Relaxed surfaces of HfSc3P4 (Cmmm)

Miller indices refer to the conventional cell with roughly a = 7.5 Å, b = 10.6 Å, c = 3.7 Å. A slab's termination, or an adsorbate's site, needn't be the most stable one. Unless it was free, the lattice is the bulk crystal's, which may come from another functional.

A (201) slab (4 Hf, 16 P and 12 Sc atoms), relaxed in RPBE:
32
Lattice="7.5363 0 0 0.0052 7.5363 0 0 0 23.0185" pbc="T T F"
P 1.897 1.895 7.441
P 5.626 1.898 7.398
P 1.902 5.625 7.398
P 5.629 5.626 7.391
Sc 7.528 3.765 7.632
Sc 3.77 7.526 7.632
Sc 7.533 7.527 7.631
Hf 3.768 3.765 7.715
P 0.002 0.002 10.199
P 3.755 0.005 10.204
Hf 1.871 1.869 10.178
Sc 5.656 1.874 10.159
P 0.008 3.755 10.204
P 3.759 3.757 10.217
Sc 1.878 5.655 10.159
Sc 5.661 5.657 10.155
Hf 0.011 0.011 12.84
P 1.88 1.878 12.819
P 5.663 1.875 12.815
P 1.879 5.662 12.815
P 5.664 5.66 12.802
Sc 3.762 0.007 12.86
Sc 0.01 3.762 12.86
Sc 3.763 3.76 12.864
Hf 5.656 5.652 15.304
Sc 1.891 1.89 15.388
Sc 5.653 1.892 15.386
Sc 1.895 5.652 15.386
P 3.794 3.792 15.628
P 7.522 3.792 15.62
P 3.798 7.519 15.62
P 7.527 7.522 15.578

A (201) slab with O added as an adsorbate (4 Hf, 1 O, 16 P and 12 Sc atoms), relaxed in RPBE with the first 16 atoms held:
33
Lattice="7.5363 0 0 0.0052 7.5363 0 0 0 23.0185" pbc="T T F"
P 5.626 1.898 6.148
P 1.902 5.625 6.148
P 5.629 5.626 6.141
P 1.897 1.895 6.191
Sc 7.528 3.765 6.382
Sc 3.77 7.526 6.382
Sc 7.533 7.527 6.381
Hf 3.768 3.765 6.465
P 0.002 0.002 8.949
Hf 1.871 1.869 8.928
Sc 5.656 1.874 8.909
Sc 1.878 5.655 8.909
Sc 5.661 5.657 8.905
P 3.755 0.005 8.954
P 0.008 3.755 8.954
P 3.759 3.757 8.967
P 5.657 5.642 11.532
Sc 3.759 0.005 11.589
Hf 7.528 0.008 11.591
P 1.878 1.869 11.598
P 5.652 1.887 11.552
Sc 0.026 3.759 11.597
Sc 3.746 3.763 11.615
P 1.88 5.669 11.594
Hf 5.703 5.545 14.03
Sc 5.687 2.007 14.114
Sc 1.881 1.793 14.211
Sc 1.885 5.753 14.204
P 7.368 7.526 14.249
P 0.051 3.791 14.394
P 3.755 3.802 14.42
P 4.032 7.531 14.429
O 2.549 7.524 15.253

A (201) slab with O added as an adsorbate (4 Hf, 1 O, 16 P and 12 Sc atoms), relaxed in RPBE with the first 16 atoms held:
33
Lattice="7.5363 0 0 0.0052 7.5363 0 0 0 23.0185" pbc="T T F"
P 5.626 1.898 6.148
P 1.902 5.625 6.148
P 5.629 5.626 6.141
P 1.897 1.895 6.191
Sc 7.528 3.765 6.382
Sc 3.77 7.526 6.382
Sc 7.533 7.527 6.381
Hf 3.768 3.765 6.465
P 0.002 0.002 8.949
Hf 1.871 1.869 8.928
Sc 5.656 1.874 8.909
Sc 1.878 5.655 8.909
Sc 5.661 5.657 8.905
P 3.755 0.005 8.954
P 0.008 3.755 8.954
P 3.759 3.757 8.967
Hf 0.021 0.001 11.595
P 1.886 1.882 11.558
P 5.66 1.866 11.597
Sc 3.778 3.758 11.618
Sc 7.527 3.753 11.602
P 1.887 5.644 11.551
P 5.666 5.654 11.578
Sc 3.785 7.534 11.588
Sc 1.83 1.99 14.115
Sc 1.821 5.538 14.109
Hf 5.652 5.713 14.122
Sc 5.625 1.765 14.21
P 0.122 7.518 14.247
P 3.812 3.793 14.424
P 7.428 3.775 14.391
P 3.547 7.514 14.361
O 4.983 7.448 15.292

A (201) slab with O added as an adsorbate (4 Hf, 1 O, 16 P and 12 Sc atoms), relaxed in RPBE with the first 16 atoms held:
33
Lattice="7.5363 0 0 0.0052 7.5363 0 0 0 23.0185" pbc="T T F"
P 5.626 1.898 6.148
P 1.902 5.625 6.148
P 5.629 5.626 6.141
P 1.897 1.895 6.191
Sc 7.528 3.765 6.382
Sc 3.77 7.526 6.382
Sc 7.533 7.527 6.381
Hf 3.768 3.765 6.465
P 0.002 0.002 8.949
Hf 1.871 1.869 8.928
Sc 5.656 1.874 8.909
Sc 1.878 5.655 8.909
Sc 5.661 5.657 8.905
P 3.755 0.005 8.954
P 0.008 3.755 8.954
P 3.759 3.757 8.967
P 1.872 1.871 11.547
P 5.659 1.87 11.582
Sc 3.79 3.788 11.648
P 1.874 5.657 11.582
P 5.665 5.661 11.573
Hf 7.511 7.506 11.627
Sc 7.517 3.782 11.652
Sc 3.787 7.515 11.652
Sc 1.89 1.888 14.16
Sc 5.642 1.886 14.198
Sc 1.89 5.641 14.198
P 0.015 0.015 14.276
P 3.736 0.021 14.35
P 0.023 3.736 14.35
P 3.748 3.745 14.334
Hf 5.65 5.646 14.75
O 5.681 5.677 16.532

A (010) slab (2 Hf, 8 P and 6 Sc atoms), relaxed in RPBE with the first 8 atoms held:
16
Lattice="3.7662 0 0 0 7.5455 0 0 0 23.0043" pbc="T T F"
P 1.883 1.851 6.111
P 1.883 5.695 6.111
Hf 0 0 6.414
Sc 0 3.773 6.365
P 0 0 8.9
Sc 1.883 1.886 8.914
P 0 3.773 8.927
Sc 1.883 5.659 8.914
P 1.883 1.9 11.544
P 1.883 5.645 11.544
Sc 0 0 11.592
Hf 0 3.773 11.581
Sc 1.883 1.874 14.118
Sc 1.883 5.671 14.118
P 0 0 14.335
P 0 3.773 14.283

A (010) slab with O added as an adsorbate (4 Hf, 1 O, 16 P and 12 Sc atoms), relaxed in RPBE with the first 16 atoms held:
33
Lattice="7.5324 0 0 0 7.5455 0 0 0 23.0043" pbc="T T F"
P 1.883 1.851 6.111
P 5.649 1.851 6.111
P 1.883 5.695 6.111
P 5.649 5.695 6.111
Hf 0 0 6.414
Hf 3.766 0 6.414
Sc 0 3.773 6.365
Sc 3.766 3.773 6.365
P 0 0 8.9
P 3.766 0 8.9
Sc 1.883 1.886 8.914
Sc 5.649 1.886 8.914
P 0 3.773 8.927
P 3.766 3.773 8.927
Sc 1.883 5.659 8.914
Sc 5.649 5.659 8.914
P 1.897 1.892 11.532
P 5.635 1.892 11.532
Hf 0 3.755 11.59
Hf 3.766 3.791 11.567
P 1.878 5.647 11.573
P 5.654 5.646 11.573
Sc 0 7.536 11.557
Sc 3.766 7.532 11.6
Sc 2 1.944 14.097
Sc 5.533 1.944 14.097
P 0 3.634 14.204
Sc 1.784 5.692 14.193
Sc 5.749 5.692 14.193
P 3.766 3.867 14.303
P 0 0.241 14.352
P 3.766 7.527 14.368
O 0.001 6.338 15.252

A (010) slab with O added as an adsorbate (4 Hf, 1 O, 16 P and 12 Sc atoms), relaxed in RPBE with the first 16 atoms held:
33
Lattice="7.5324 0 0 0 7.5455 0 0 0 23.0043" pbc="T T F"
P 0 0 6.161
P 3.766 0 6.161
P 0 3.773 6.212
P 3.766 3.773 6.212
Sc 1.883 1.873 6.361
Sc 5.649 1.873 6.361
Sc 1.883 5.672 6.361
Sc 5.649 5.672 6.361
Sc 0 0 8.927
Sc 3.766 0 8.927
P 1.883 1.902 8.927
P 5.649 1.902 8.927
Hf 0 3.773 8.927
Hf 3.766 3.773 8.927
P 1.883 5.643 8.927
P 5.649 5.643 8.927
P 3.78 0.007 11.541
P 7.518 0.007 11.541
Sc 1.883 1.899 11.584
Sc 5.649 1.917 11.593
P 0.008 3.771 11.592
P 3.759 3.771 11.591
Sc 5.649 5.627 11.58
Sc 1.883 5.658 11.581
Hf 3.871 7.511 14.028
Hf 7.429 7.51 14.028
Sc 0.104 3.796 14.2
Sc 3.663 3.795 14.2
P 1.884 5.835 14.275
P 1.883 1.61 14.431
P 5.65 1.88 14.415
P 5.649 5.63 14.399
O 1.884 3.09 15.254

A (010) slab with O added as an adsorbate (4 Hf, 1 O, 16 P and 12 Sc atoms), relaxed in RPBE with the first 16 atoms held:
33
Lattice="7.5324 0 0 0 7.5455 0 0 0 23.0043" pbc="T T F"
P 0 0 6.161
P 3.766 0 6.161
P 0 3.773 6.212
P 3.766 3.773 6.212
Sc 1.883 1.873 6.361
Sc 5.649 1.873 6.361
Sc 1.883 5.672 6.361
Sc 5.649 5.672 6.361
Sc 0 0 8.927
Sc 3.766 0 8.927
P 1.883 1.902 8.927
P 5.649 1.902 8.927
Hf 0 3.773 8.927
Hf 3.766 3.773 8.927
P 1.883 5.643 8.927
P 5.649 5.643 8.927
P 3.761 7.537 11.538
P 7.53 0.004 11.586
Sc 1.869 1.902 11.586
Sc 5.638 1.905 11.582
P 0.001 3.774 11.593
P 3.756 3.786 11.552
Sc 5.663 5.645 11.583
Sc 1.869 5.652 11.597
Hf 3.834 7.466 14.022
Hf 7.52 0.095 14.124
Sc 3.804 3.894 14.105
Sc 0.012 3.665 14.202
P 5.524 1.876 14.268
P 2.127 1.875 14.366
P 1.865 5.731 14.421
P 5.735 5.7 14.396
O 0.694 1.798 15.3

A (010) slab with O added as an adsorbate (4 Hf, 1 O, 16 P and 12 Sc atoms), relaxed in RPBE with the first 16 atoms held:
33
Lattice="7.5324 0 0 0 7.5455 0 0 0 23.0043" pbc="T T F"
P 0 0 6.161
P 3.766 0 6.161
P 0 3.773 6.212
P 3.766 3.773 6.212
Sc 1.883 1.873 6.361
Sc 5.649 1.873 6.361
Sc 1.883 5.672 6.361
Sc 5.649 5.672 6.361
Sc 0 0 8.927
Sc 3.766 0 8.927
P 1.883 1.902 8.927
P 5.649 1.902 8.927
Hf 0 3.773 8.927
Hf 3.766 3.773 8.927
P 1.883 5.643 8.927
P 5.649 5.643 8.927
P 3.766 3.773 11.541
P 0 0 11.572
P 3.766 0 11.575
Sc 1.854 1.869 11.615
Sc 5.678 1.869 11.615
P 0 3.773 11.581
Sc 1.854 5.677 11.616
Sc 5.678 5.677 11.616
Hf 3.766 0.002 14.097
Sc 3.766 3.774 14.145
Sc 0 3.774 14.192
P 1.927 1.888 14.343
P 5.606 1.888 14.343
P 1.927 5.659 14.343
P 5.605 5.659 14.343
Hf 0 0.002 14.755
O 0 0.002 16.536
